Relaxed structures from a DFT study of an O vacancy near the interface of SiO2 on the polar faces of GaN

They can include metastable forms and reference structures, such as a clean host or a free molecule. Learned potentials proposed many of the starting structures, and made any amorphous part.

A periodic cell (Ga79H6N75O72Si33, charge +2), relaxed in r2SCAN:
265
Lattice="11.4786 0 0 -0.4415 11.4701 0 0.483 -0.349 25.1699" pbc="T T T"
N 2.31 8.876 0.422
N 8.461 7.217 0.515
N 4.6 11.137 0.607
N 9.394 4.2 0.683
N 6.258 4.898 0.738
N 3.227 5.747 0.708
N 0.127 6.504 0.701
N 5.412 8.033 0.685
N 1.899 0.467 0.785
N 1.019 3.482 0.828
N 10.72 9.584 0.802
N 7.725 10.374 0.829
N 10.32 1.201 0.888
N 7.208 1.942 0.885
N 4.118 2.734 0.961
Ga 4.087 9.371 1.241
Ga 8.025 5.442 1.279
Ga 1.886 7.069 1.278
Ga 10.259 7.755 1.26
Ga 7.204 8.568 1.338
Ga 1.027 10.113 1.329
Ga 6.771 0.138 1.403
Ga 3.721 0.901 1.367
Ga 8.986 2.451 1.437
Ga 2.769 4.006 1.441
Ga 11.132 4.754 1.361
Ga 5.005 6.214 1.379
Ga 0.573 1.715 1.483
Ga 5.888 3.2 1.524
Ga 9.457 10.905 1.495
N 1.902 7.062 3.242
N 10.255 7.79 3.235
N 4.094 9.332 3.218
N 6.756 0.134 3.346
N 3.678 0.902 3.326
N 11.152 4.737 3.309
N 8.064 5.506 3.254
N 4.991 6.269 3.309
N 7.193 8.551 3.278
N 1.025 10.086 3.269
N 0.59 1.688 3.397
N 8.959 2.45 3.38
N 5.873 3.203 3.432
N 2.77 3.991 3.364
N 9.421 10.858 3.409
Ga 0.122 6.534 3.908
Ga 8.51 7.272 3.94
Ga 5.418 8.06 3.93
Ga 2.351 8.829 3.935
Ga 10.743 9.553 3.95
Ga 1.913 0.392 3.972
Ga 10.294 1.183 4.024
Ga 7.198 1.916 4.015
Ga 4.089 2.694 4.005
Ga 1.003 3.485 3.995
Ga 9.381 4.252 3.967
Ga 6.32 5.008 3.986
Ga 3.221 5.782 3.952
Ga 7.64 10.328 3.98
Ga 4.548 11.094 3.968
N 1.897 0.389 5.917
N 7.179 1.923 5.946
N 4.082 2.7 5.949
N 0.999 3.468 5.923
N 9.375 4.251 5.912
N 6.308 5.009 5.928
N 3.232 5.771 5.891
N 0.13 6.529 5.872
N 8.508 7.283 5.897
N 5.429 8.057 5.894
N 2.353 8.835 5.888
N 10.75 9.564 5.896
N 7.639 10.33 5.927
N 4.549 11.098 5.923
N 10.29 1.171 5.965
Ga 8.944 2.459 6.544
Ga 11.15 4.738 6.532
Ga 1.909 7.044 6.505
Ga 10.273 7.796 6.537
Ga 9.418 10.828 6.549
Ga 6.76 0.136 6.572
Ga 3.655 0.901 6.556
Ga 0.596 1.68 6.569
Ga 5.863 3.223 6.56
Ga 2.754 4.001 6.554
Ga 8.058 5.514 6.595
Ga 4.987 6.278 6.574
Ga 7.192 8.553 6.572
Ga 4.116 9.317 6.573
Ga 1.018 10.087 6.573
N 1.931 7.045 8.431
N 6.768 0.139 8.527
N 3.646 0.904 8.506
N 0.607 1.672 8.526
N 8.925 2.454 8.472
N 5.848 3.229 8.507
N 2.724 4.013 8.494
N 11.142 4.718 8.476
N 4.992 6.273 8.536
N 10.265 7.798 8.489
N 7.202 8.558 8.537
N 4.131 9.315 8.546
N 1.019 10.092 8.547
N 9.436 10.816 8.497
N 8.037 5.508 8.559
Ga 10.269 1.175 9.025
Ga 0.162 6.523 9.002
Ga 7.168 1.948 9.136
Ga 4.053 2.731 9.062
Ga 9.375 4.22 9.138
Ga 2.337 8.794 9.135
Ga 4.549 11.133 9.121
Ga 1.91 0.396 9.214
Ga 0.982 3.468 9.177
Ga 6.268 4.986 9.24
Ga 3.219 5.774 9.178
Ga 8.515 7.282 9.197
Ga 5.465 8.026 9.204
Ga 10.747 9.545 9.199
Ga 7.676 10.342 9.171
N 10.237 1.185 10.91
N 3.988 2.759 10.95
N 0.226 6.522 10.87
N 7.127 1.953 11.089
N 9.357 4.203 11.083
N 3.23 5.766 11.105
N 2.374 8.798 11.086
N 7.739 10.367 11.122
N 4.535 11.151 11.106
N 0.909 3.441 11.204
N 8.512 7.265 11.179
N 5.488 8.048 11.231
N 10.789 9.487 11.234
N 1.927 0.405 11.283
N 6.216 4.957 11.261
Ga 4.131 9.34 11.464
Ga 11.107 4.845 11.605
Ga 6.797 0.156 11.702
Ga 3.745 1.044 11.726
Ga 0.449 1.591 11.663
Ga 8.921 2.412 11.682
Ga 5.721 3.119 11.716
Ga 10.35 7.603 11.656
Ga 9.538 10.902 11.688
Ga 2.723 4.001 11.793
Ga 8.017 5.448 11.774
Ga 1.896 7 11.783
Ga 7.275 8.614 11.88
Ga 1.088 10.031 11.887
Ga 4.914 6.269 11.959
O 10.64 6.038 13.072
O 10.908 0.262 13.219
O 4.865 2.033 13.214
H 2.732 3.928 13.321
H 1.696 6.939 13.295
O 6.627 -0.18 13.448
O 8.914 1.972 13.449
O 8.172 5.318 13.575
O 1.442 9.746 13.644
O 7.421 8.927 13.682
O 4.784 6.384 13.799
Si 9.602 5.581 14.24
Si 9.791 0.899 14.266
Si 7.062 10.337 14.395
Si 4.945 2.416 14.804
O 8.452 11.119 14.821
O 6.038 3.635 14.874
Si 2.372 9.49 14.902
O 3.515 10.652 14.944
O 10.119 4.249 14.982
O 3.143 8.079 14.964
Si 3.907 6.66 15.118
O 2.786 5.479 15.318
O 9.611 6.82 15.297
O 3.509 2.9 15.379
O 10.554 1.657 15.487
O 5.427 1.192 15.749
O 0.967 3.466 15.679
O 6.072 10.195 15.7
Si 10.874 3.188 15.919
Si 2.468 4.014 15.913
Si 4.734 11.07 15.923
O 7.329 5.842 16.055
Si 6.757 4.305 16.156
O 1.5 9.603 16.271
Si 8.487 6.939 16.431
O 4.73 6.751 16.569
O 8.135 8.521 16.645
O 7.898 3.295 16.694
O 10.418 9.942 16.813
O 5.612 4.406 17.318
Si 0.401 9.575 17.388
Si 8.933 9.676 17.442
O 10.357 3.34 17.48
O 2.561 4.137 17.517
O 4.235 10.791 17.466
O 8.009 10.981 17.683
Si 5.243 5.894 17.859
O 9.074 6.503 17.882
Si 8.816 3.223 18.028
O 0.419 8.186 18.228
O 0.858 10.818 18.463
O 6.552 6.423 18.706
O 8.58 1.835 18.823
Si 4.854 -0.061 18.924
Si 2.699 4.871 18.916
Si 7.975 0.36 18.986
O 4.05 5.768 18.966
O 9.352 9.243 18.97
O 3.94 1.26 19.121
O 8.342 4.368 19.082
Si 8.091 5.97 19.058
O 6.381 0.323 19.198
O 1.471 5.891 19.229
Si 0.854 7.336 19.532
Si 0.926 0.084 19.791
O 2.717 3.624 19.957
O 3.861 10.229 20.01
O 2.045 8.307 20.169
Si 3.205 2.137 20.271
O 8.152 11.135 20.33
Si 9.343 10.069 20.354
O 1.793 1.199 20.455
O 8.533 6.619 20.465
O 11.149 7.172 20.609
O 10.713 11.019 20.551
Si 3.159 9.135 20.889
Si 9.695 7.346 21.312
O 9.4 8.941 21.465
O 4.132 2.217 21.553
O 5.294 0.012 22.385
O 3.32 8.834 22.398
Si 4.883 1.505 22.805
O 9.653 6.758 22.825
O 5.703 8.964 23.39
O 6.116 2.249 23.532
O 4.93 4.466 23.499
O 11.076 4.617 23.509
O 2.344 5.06 23.524
O 1.181 7.667 23.455
O 1.103 1.12 23.644
O 9.811 2.251 23.577
O 8.386 4.445 23.619
O 6.966 6.564 23.65
O 1.863 10.246 23.684
O 7.799 -0.258 23.756
O 4.275 6.919 23.789
O 8.31 8.629 23.823
Si 2.349 8.685 23.816
O 9.913 10.648 23.782
Ga 5.615 10.704 23.828
O 3.657 1.206 23.881
Ga 0.783 5.909 23.932
Si 9.813 3.786 24.033
Ga 6.628 4.029 23.971
Si 8.521 7.042 23.962
Ga 10.845 0.894 24.105
Si 3.787 5.38 24.091
Si 5.739 7.569 24.097
Si 2.349 0.316 24.209
Si 8.451 10.166 24.234
H 7.66 1.563 25.029
H 1.518 3.097 24.974
H 11.126 9.355 24.956
H 4.655 2.413 25.117

A periodic cell (Ga79H6N75O72Si33, charge +1, net moment 1 μB), relaxed in r2SCAN:
265
Lattice="11.4786 0 0 -0.4415 11.4701 0 0.483 -0.349 25.1699" pbc="T T T"
N 2.288 8.894 0.418
N 8.446 7.225 0.515
N 4.587 11.146 0.605
N 9.377 4.21 0.694
N 6.242 4.909 0.746
N 3.211 5.766 0.706
N 0.109 6.516 0.7
N 5.394 8.043 0.68
N 1.888 0.486 0.803
N 1.003 3.497 0.835
N 10.704 9.594 0.81
N 7.712 10.38 0.834
N 10.303 1.211 0.895
N 7.192 1.952 0.893
N 4.101 2.749 0.963
Ga 4.068 9.382 1.228
Ga 8.009 5.454 1.278
Ga 1.868 7.087 1.268
Ga 10.242 7.765 1.256
Ga 7.188 8.575 1.33
Ga 1.013 10.13 1.327
Ga 6.758 0.144 1.396
Ga 3.708 0.913 1.36
Ga 8.971 2.459 1.437
Ga 2.754 4.023 1.435
Ga 11.116 4.767 1.359
Ga 4.989 6.228 1.374
Ga 0.556 1.729 1.483
Ga 5.872 3.21 1.524
Ga 9.443 10.915 1.495
N 1.887 7.072 3.24
N 10.24 7.798 3.236
N 4.079 9.341 3.214
N 6.743 0.142 3.345
N 3.666 0.912 3.326
N 11.138 4.747 3.311
N 8.05 5.516 3.257
N 4.976 6.278 3.308
N 7.178 8.558 3.276
N 1.012 10.096 3.272
N 0.575 1.698 3.402
N 8.944 2.459 3.384
N 5.859 3.212 3.434
N 2.756 4.001 3.363
N 9.407 10.866 3.412
Ga 3.206 5.792 3.948
Ga 0.108 6.544 3.905
Ga 8.496 7.281 3.938
Ga 5.403 8.07 3.925
Ga 2.337 8.838 3.931
Ga 10.73 9.561 3.947
Ga 1.9 0.402 3.969
Ga 10.281 1.191 4.023
Ga 7.183 1.923 4.012
Ga 4.074 2.703 4.003
Ga 0.989 3.495 3.993
Ga 9.367 4.26 3.965
Ga 6.305 5.017 3.983
Ga 7.626 10.335 3.976
Ga 4.534 11.102 3.963
N 1.885 0.395 5.916
N 7.166 1.928 5.945
N 4.068 2.707 5.949
N 0.988 3.475 5.922
N 9.363 4.258 5.912
N 6.295 5.016 5.927
N 3.219 5.777 5.89
N 0.118 6.535 5.872
N 8.496 7.29 5.897
N 5.416 8.063 5.893
N 2.341 8.842 5.887
N 10.739 9.57 5.895
N 7.626 10.335 5.926
N 4.536 11.103 5.921
N 10.278 1.177 5.965
Ga 8.931 2.465 6.54
Ga 11.139 4.744 6.531
Ga 1.897 7.05 6.504
Ga 10.261 7.803 6.536
Ga 9.406 10.832 6.546
Ga 6.747 0.141 6.57
Ga 3.643 0.906 6.556
Ga 0.585 1.686 6.567
Ga 5.849 3.229 6.558
Ga 2.741 4.007 6.556
Ga 8.045 5.521 6.592
Ga 4.974 6.284 6.573
Ga 7.179 8.558 6.572
Ga 4.104 9.323 6.573
Ga 1.006 10.093 6.574
N 1.922 7.049 8.43
N 6.757 0.142 8.526
N 3.636 0.906 8.506
N 0.598 1.674 8.521
N 8.913 2.458 8.466
N 5.837 3.232 8.504
N 2.711 4.016 8.496
N 11.132 4.72 8.473
N 4.98 6.276 8.536
N 10.255 7.802 8.487
N 7.189 8.56 8.537
N 4.121 9.319 8.545
N 1.008 10.097 8.548
N 9.426 10.816 8.494
N 8.025 5.512 8.555
Ga 10.26 1.178 9.018
Ga 0.152 6.525 8.998
Ga 7.157 1.951 9.134
Ga 4.042 2.733 9.063
Ga 9.365 4.224 9.132
Ga 2.328 8.798 9.137
Ga 4.538 11.135 9.126
Ga 1.899 0.402 9.223
Ga 0.969 3.465 9.185
Ga 6.257 4.988 9.239
Ga 3.207 5.776 9.181
Ga 8.504 7.286 9.197
Ga 5.452 8.029 9.208
Ga 10.739 9.547 9.202
Ga 7.666 10.344 9.169
N 10.225 1.186 10.896
N 3.979 2.761 10.948
N 0.218 6.523 10.863
N 7.117 1.954 11.085
N 9.349 4.206 11.074
N 3.22 5.766 11.108
N 2.366 8.798 11.084
N 7.732 10.366 11.118
N 4.527 11.15 11.11
N 0.894 3.433 11.209
N 8.503 7.267 11.175
N 5.476 8.047 11.235
N 10.783 9.489 11.243
N 1.92 0.409 11.279
N 6.211 4.955 11.253
Ga 4.12 9.34 11.479
Ga 11.099 4.846 11.601
Ga 6.79 0.158 11.703
Ga 3.737 1.046 11.733
Ga 0.427 1.577 11.702
Ga 8.913 2.415 11.67
Ga 5.712 3.119 11.721
Ga 10.342 7.598 11.664
Ga 9.532 10.909 11.675
Ga 2.71 3.998 11.795
Ga 8.009 5.449 11.772
Ga 1.885 7.001 11.783
Ga 7.266 8.614 11.881
Ga 1.089 10.036 11.898
Ga 4.91 6.261 11.964
O 10.623 6.052 13.055
O 10.96 0.328 13.188
O 4.867 2.032 13.208
H 2.721 3.92 13.32
H 1.665 6.941 13.291
O 6.64 -0.179 13.446
O 8.924 1.979 13.434
O 8.172 5.308 13.568
O 1.483 9.773 13.644
O 7.411 8.919 13.68
O 4.821 6.315 13.802
Si 9.602 5.574 14.236
Si 9.818 0.919 14.25
Si 7.083 10.34 14.392
O 8.504 11.103 14.747
Si 4.953 2.422 14.803
O 6.046 3.641 14.851
O 10.146 4.235 14.935
O 3.221 8.076 14.851
Si 2.411 9.473 14.903
O 3.547 10.645 14.963
Si 3.928 6.643 15.106
O 2.783 5.483 15.295
O 9.623 6.801 15.296
O 3.514 2.91 15.359
O 10.559 1.665 15.482
O 5.442 1.2 15.741
O 0.975 3.47 15.669
O 6.115 10.224 15.707
Si 10.882 3.195 15.919
Si 2.474 4.02 15.91
Si 4.761 11.077 15.944
O 7.323 5.868 16.032
Si 6.761 4.326 16.134
O 1.557 9.475 16.266
Si 8.498 6.943 16.431
O 4.713 6.745 16.573
O 8.192 8.529 16.639
O 7.911 3.326 16.66
O 10.514 9.885 16.835
O 5.614 4.409 17.29
O 10.346 3.372 17.461
O 2.577 4.143 17.503
Si 0.506 9.548 17.45
Si 9.034 9.647 17.466
O 4.277 10.798 17.478
O 8.133 10.976 17.667
Si 5.233 5.881 17.865
O 9.07 6.481 17.877
Si 8.808 3.226 18.012
O 0.477 8.108 18.232
O 1.009 10.714 18.491
O 6.548 6.414 18.7
O 8.536 1.841 18.781
Si 2.706 4.813 18.939
Si 4.928 -0.094 18.955
Si 8.072 0.319 18.985
O 4.056 5.725 18.977
O 9.393 9.188 18.99
O 8.327 4.36 19.076
Si 8.088 5.963 19.059
O 6.485 0.163 19.22
O 4.119 1.282 19.166
O 1.474 5.819 19.274
Si 0.811 0.311 19.565
Si 0.881 7.285 19.552
O 2.731 3.545 19.935
O 3.902 10.191 20.011
O 2.102 8.198 20.209
Si 3.228 2.055 20.292
O 8.331 11.169 20.315
Si 9.508 10.069 20.354
O 1.958 1.028 20.491
O 8.537 6.601 20.467
O 10.922 10.852 20.545
O 11.162 7.132 20.625
Si 3.111 9.169 20.891
Si 9.702 7.345 21.303
O 9.408 8.928 21.473
O 4.151 2.266 21.586
O 5.319 0.039 22.373
O 3.262 8.938 22.426
Si 4.881 1.519 22.808
O 9.643 6.753 22.827
O 5.693 8.976 23.385
O 4.917 4.479 23.511
O 11.067 4.609 23.526
O 2.326 5.074 23.53
O 1.148 7.676 23.462
O 6.1 2.255 23.58
O 9.771 2.253 23.602
O 8.371 4.458 23.634
O 1.093 1.203 23.71
O 6.952 6.573 23.65
O 1.739 10.263 23.74
O 7.794 -0.244 23.775
O 4.261 6.933 23.775
O 8.299 8.636 23.832
Si 2.29 8.726 23.81
Ga 5.609 10.716 23.813
O 9.911 10.655 23.805
O 3.663 1.168 23.89
Ga 0.761 5.919 23.923
Si 9.793 3.791 24.042
Ga 6.612 4.037 23.975
Si 8.512 7.047 23.952
Ga 10.832 0.905 24.098
Si 3.771 5.398 24.085
Si 5.724 7.58 24.087
Si 2.321 0.338 24.22
Si 8.445 10.173 24.235
H 7.642 1.575 25.036
H 1.495 3.099 24.981
H 11.114 9.371 24.965
H 4.65 2.424 25.118

A periodic cell (Ga79H6N75O72Si33), relaxed in r2SCAN:
265
Lattice="11.4786 0 0 -0.4415 11.4701 0 0.483 -0.349 25.1699" pbc="T T T"
N 2.263 8.91 0.403
N 8.429 7.232 0.519
N 4.569 11.156 0.598
N 9.358 4.218 0.708
N 3.192 5.782 0.71
N 0.089 6.523 0.709
N 5.377 8.053 0.674
N 1.872 0.507 0.827
N 0.985 3.511 0.847
N 6.224 4.923 0.757
N 10.683 9.603 0.822
N 7.697 10.387 0.84
N 10.288 1.22 0.903
N 7.174 1.961 0.9
N 4.083 2.763 0.968
Ga 1.849 7.113 1.25
Ga 4.039 9.39 1.204
Ga 7.992 5.465 1.28
Ga 10.225 7.774 1.254
Ga 7.168 8.582 1.322
Ga 1.001 10.138 1.311
Ga 6.736 0.149 1.382
Ga 3.696 0.923 1.352
Ga 8.954 2.465 1.439
Ga 2.737 4.04 1.434
Ga 11.099 4.78 1.36
Ga 4.968 6.244 1.369
Ga 0.539 1.743 1.491
Ga 5.855 3.221 1.525
Ga 9.427 10.924 1.496
N 1.874 7.083 3.238
N 10.227 7.808 3.242
N 4.066 9.35 3.208
N 6.73 0.15 3.342
N 3.656 0.922 3.329
N 11.125 4.756 3.318
N 8.037 5.525 3.264
N 4.962 6.289 3.31
N 7.165 8.566 3.276
N 0.999 10.106 3.271
N 0.562 1.709 3.412
N 8.931 2.467 3.39
N 5.846 3.221 3.439
N 2.744 4.012 3.366
N 9.394 10.875 3.417
Ga 3.191 5.805 3.943
Ga 0.098 6.555 3.901
Ga 8.483 7.292 3.937
Ga 5.388 8.081 3.919
Ga 2.325 8.849 3.924
Ga 10.721 9.571 3.943
Ga 1.89 0.409 3.963
Ga 10.268 1.199 4.024
Ga 7.169 1.929 4.009
Ga 4.061 2.712 4.001
Ga 0.978 3.505 3.994
Ga 9.355 4.269 3.965
Ga 6.291 5.028 3.981
Ga 7.612 10.343 3.97
Ga 4.521 11.108 3.956
N 1.878 0.402 5.916
N 7.157 1.935 5.945
N 0.981 3.483 5.926
N 9.355 4.265 5.915
N 6.286 5.024 5.928
N 3.211 5.785 5.891
N 0.11 6.543 5.874
N 8.488 7.298 5.9
N 5.407 8.071 5.892
N 2.333 8.85 5.887
N 10.732 9.577 5.896
N 7.618 10.342 5.926
N 4.528 11.11 5.92
N 10.271 1.183 5.97
N 4.059 2.714 5.951
Ga 8.923 2.471 6.538
Ga 11.132 4.752 6.53
Ga 1.89 7.06 6.503
Ga 10.254 7.811 6.535
Ga 9.399 10.838 6.544
Ga 6.739 0.147 6.568
Ga 3.636 0.912 6.555
Ga 0.58 1.693 6.565
Ga 5.842 3.236 6.555
Ga 2.734 4.016 6.556
Ga 8.037 5.528 6.591
Ga 4.966 6.293 6.571
Ga 7.17 8.566 6.57
Ga 4.095 9.33 6.571
Ga 1 10.101 6.573
N 1.92 7.057 8.431
N 6.753 0.147 8.525
N 3.633 0.911 8.507
N 0.597 1.679 8.521
N 8.91 2.463 8.465
N 5.834 3.238 8.502
N 2.708 4.022 8.497
N 11.13 4.726 8.474
N 4.977 6.283 8.536
N 10.252 7.809 8.489
N 7.184 8.565 8.536
N 4.116 9.324 8.546
N 9.425 10.819 8.494
N 8.022 5.518 8.555
N 1.006 10.103 8.551
Ga 10.259 1.183 9.014
Ga 0.15 6.531 8.998
Ga 7.154 1.956 9.132
Ga 4.039 2.738 9.063
Ga 9.362 4.23 9.13
Ga 2.325 8.806 9.144
Ga 4.535 11.139 9.128
Ga 1.898 0.406 9.23
Ga 0.966 3.469 9.186
Ga 6.254 4.993 9.239
Ga 3.204 5.783 9.183
Ga 8.502 7.292 9.196
Ga 5.448 8.035 9.21
Ga 10.739 9.552 9.208
Ga 7.664 10.349 9.167
N 10.228 1.189 10.89
N 3.982 2.765 10.947
N 0.219 6.528 10.862
N 7.12 1.958 11.081
N 9.35 4.21 11.071
N 3.221 5.771 11.109
N 2.367 8.804 11.092
N 7.737 10.368 11.114
N 4.531 11.153 11.112
N 0.893 3.436 11.21
N 8.505 7.271 11.172
N 5.476 8.051 11.237
N 1.925 0.412 11.284
N 6.212 4.958 11.25
N 10.791 9.492 11.255
Ga 4.121 9.344 11.491
Ga 11.1 4.85 11.602
Ga 6.796 0.161 11.704
Ga 3.744 1.052 11.74
Ga 0.429 1.578 11.71
Ga 8.917 2.418 11.665
Ga 5.715 3.122 11.723
Ga 10.343 7.6 11.67
Ga 9.536 10.912 11.672
Ga 2.712 4.002 11.793
Ga 8.011 5.453 11.771
Ga 1.886 7.006 11.788
Ga 7.268 8.617 11.883
Ga 1.097 10.042 11.929
Ga 4.912 6.262 11.971
O 10.623 6.058 13.051
O 10.99 0.345 13.174
O 4.887 2.023 13.197
H 2.73 3.922 13.316
H 1.661 6.945 13.295
O 6.661 -0.185 13.443
O 8.937 1.973 13.425
O 8.178 5.314 13.563
O 7.424 8.913 13.678
O 1.524 9.79 13.67
O 4.838 6.306 13.803
Si 9.84 0.921 14.241
Si 9.607 5.571 14.237
Si 7.107 10.338 14.393
O 8.541 11.091 14.713
Si 4.976 2.413 14.798
O 6.068 3.636 14.833
O 3.242 8.066 14.841
O 10.154 4.22 14.909
Si 2.449 9.474 14.938
O 3.596 10.633 14.989
Si 3.944 6.633 15.113
O 3.527 2.9 15.322
O 2.798 5.472 15.284
O 9.644 6.784 15.307
O 10.577 1.662 15.471
O 0.987 3.47 15.629
O 5.473 1.201 15.735
O 6.162 10.236 15.717
Si 10.9 3.193 15.905
Si 2.489 4.005 15.894
O 7.348 5.857 16.027
Si 4.801 11.078 15.984
Si 6.78 4.316 16.126
O 1.623 9.467 16.313
Si 8.525 6.924 16.452
O 7.932 3.313 16.642
O 4.731 6.724 16.574
O 8.246 8.51 16.675
O 10.596 9.813 16.83
O 5.627 4.389 17.27
O 10.362 3.367 17.443
O 2.592 4.098 17.479
Si 0.57 9.481 17.51
Si 9.126 9.614 17.49
O 4.343 10.802 17.506
O 8.229 10.944 17.674
Si 5.234 5.851 17.874
O 9.087 6.437 17.889
Si 8.824 3.198 17.998
O 0.541 8.023 18.25
O 1.01 10.633 18.581
O 6.561 6.37 18.7
O 8.566 1.809 18.753
Si 2.707 4.747 18.932
Si 5.003 -0.223 19.045
Si 8.15 0.276 18.995
O 4.054 5.662 18.963
O 9.515 9.179 19.011
O 8.332 4.315 19.07
Si 8.097 5.919 19.067
O 6.58 0.069 19.248
O 4.211 1.18 19.274
O 1.443 5.699 19.27
Si 0.967 7.21 19.592
O 2.762 3.461 19.893
O 4.011 10.04 20.003
O 2.221 8.001 20.24
Si 1.08 10.948 20.199
Si 3.261 1.991 20.314
O 8.481 11.184 20.315
Si 9.61 10.036 20.394
O 1.965 1.017 20.527
O 8.559 6.539 20.476
O 11.188 7.091 20.637
O 11.032 10.734 20.715
Si 2.747 9.421 20.857
Si 9.726 7.302 21.3
O 9.379 8.871 21.473
O 4.136 2.31 21.634
O 5.347 0.082 22.347
O 3.14 9.015 22.407
Si 4.875 1.534 22.823
O 9.639 6.732 22.84
O 5.688 8.982 23.381
O 4.892 4.481 23.527
O 11.057 4.597 23.549
O 2.299 5.091 23.545
O 1.061 7.702 23.5
O 6.079 2.267 23.629
O 9.737 2.253 23.625
O 8.352 4.461 23.649
O 1.083 1.263 23.747
O 6.942 6.58 23.652
Si 2.225 8.769 23.742
O 7.773 -0.237 23.793
O 4.248 6.939 23.772
O 8.298 8.642 23.841
O 1.586 10.282 23.813
Ga 5.584 10.717 23.78
O 9.894 10.669 23.812
O 3.663 1.119 23.901
Ga 0.73 5.939 23.917
Si 8.502 7.052 23.947
Ga 6.591 4.053 23.984
Ga 10.822 0.916 24.097
Si 9.774 3.793 24.054
Si 3.749 5.416 24.081
Si 5.705 7.586 24.071
Si 2.288 0.351 24.24
Si 8.429 10.181 24.237
H 7.622 1.59 25.043
H 1.472 3.108 24.993
H 11.103 9.374 24.975
H 4.646 2.443 25.123
